Relaxed structures: In0.6875Ga0.3125As/In0.3125Al0.6875As on In0.25Ga0.75As(001)

Each layer is strained to the substrate's lattice, and an alloy is one quasirandom cell.

Bulk In0.3125Al0.6875As, strained in its (001) plane (11 Al, 16 As and 5 In atoms), relaxed in r2SCAN+rVV10:
32
Lattice="8.1459 0 0 0 8.1459 0 0 0 11.6517" pbc="T T T"
In 0.008 4.108 0.733
Al 4.068 4.107 0.728
In 0.011 8.109 0.728
In 4.065 8.113 0.723
As 6.011 4.185 2.205
As 2.135 4.074 2.275
As 6.111 8.041 2.297
As 2.039 0.003 2.366
Al 2.051 2.055 3.72
In 6.096 2.061 3.72
Al 2.052 6.093 3.714
Al 6.096 6.09 3.716
As 4.085 6.108 5.123
As 8.135 6.094 5.102
As 0.097 2.045 5.212
As 3.975 2.038 5.233
Al 4.076 4.103 6.554
Al 8.142 4.1 6.552
Al 4.075 8.115 6.555
Al 8.142 8.113 6.554
As 2.037 4.182 7.898
As 2.046 8.038 7.92
As 6.095 0 7.984
As 6.107 4.072 7.962
In 2.058 2.05 9.391
Al 6.088 2.05 9.394
Al 2.054 6.095 9.392
Al 6.09 6.095 9.387
As 0.009 6.107 10.72
As 8.048 2.035 10.833
As 4.061 6.01 10.812
As 4.171 2.135 10.924

A superlattice of the two layers (15 Al, 48 As, 6 Ga and 27 In atoms), relaxed in r2SCAN:
96
Lattice="8.1459 0 0 0 8.1459 0 0 0 35.9277" pbc="T T T"
In 0.032 4.094 0.765
In 4.045 4.092 0.771
In 0.027 8.128 0.776
Ga 4.043 8.133 0.778
As 6.001 0.014 2.236
As 6.113 4.058 2.303
As 2.144 8.129 2.307
As 2.037 4.09 2.379
In 6.07 6.116 3.848
In 2.078 2.029 3.924
In 6.068 2.029 3.9
In 2.082 6.119 3.956
As 8.109 6.124 5.427
As 8.138 2.025 5.457
As 4.081 2.14 5.583
As 4.12 6.013 5.554
In 8.114 4.091 7.035
In 4.1 8.135 7.034
In 8.109 8.131 7.037
Ga 4.1 4.094 7.056
As 2.134 4.17 8.501
As 6.007 4.071 8.602
As 2.033 8.052 8.566
As 6.102 0.005 8.667
In 2.064 2.047 10.007
Ga 6.067 2.039 10.016
Ga 2.071 6.108 9.997
Ga 6.078 6.109 10.008
As 0.002 6.094 11.33
As 8.04 2.051 11.42
As 4.074 6.192 11.438
As 4.165 1.948 11.528
In 4.099 4.093 12.977
In 8.114 4.098 12.982
Ga 4.1 8.123 12.959
In 8.121 8.121 12.973
As 2.149 0.007 14.425
As 2.036 4.059 14.516
As 5.996 8.117 14.494
As 6.104 4.09 14.592
In 2.083 2.016 16.09
In 6.061 2.013 16.12
In 2.083 6.124 16.05
In 6.058 6.125 16.164
As 0.011 2.005 17.639
As 0.039 6.137 17.623
As 4.058 2.129 17.783
As 4.023 6.011 17.768
In 0.038 4.081 19.196
Al 4.039 4.081 19.249
In 0.043 8.133 19.249
In 4.035 8.134 19.253
As 6.027 4.165 20.66
As 2.122 4.064 20.793
As 6.114 8.056 20.773
As 2.036 0.005 20.908
Al 2.048 2.057 22.231
In 6.101 2.065 22.201
Al 2.048 6.085 22.213
Al 6.101 6.084 22.162
As 4.099 6.103 23.581
As 8.123 6.092 23.567
As 0.09 2.044 23.695
As 3.984 2.038 23.71
Al 4.083 4.105 25.007
Al 8.138 4.103 25.007
Al 4.083 8.11 25.009
Al 8.138 8.108 25.01
As 2.039 4.185 26.329
As 6.109 4.072 26.402
As 2.047 8.036 26.359
As 6.099 8.144 26.431
In 2.057 2.055 27.816
Al 6.096 2.055 27.82
Al 2.052 6.091 27.816
Al 6.097 6.09 27.812
As 0.01 6.09 29.137
As 4.065 6.004 29.209
As 4.177 2.141 29.329
As 8.049 2.052 29.258
In 4.074 8.109 30.747
In 0.007 4.113 30.827
Al 4.077 4.112 30.772
In 0.009 8.104 30.763
As 2.167 4.08 32.322
As 5.989 4.198 32.277
As 6.109 8.03 32.321
As 2.048 0 32.365
Al 2.078 2.036 33.718
In 6.074 2.043 33.739
Al 2.074 6.116 33.728
Al 6.074 6.115 33.776
As 0.113 2.047 35.13
As 0.013 6.103 35.055
As 4.06 6.207 35.18
As 3.964 1.944 35.251
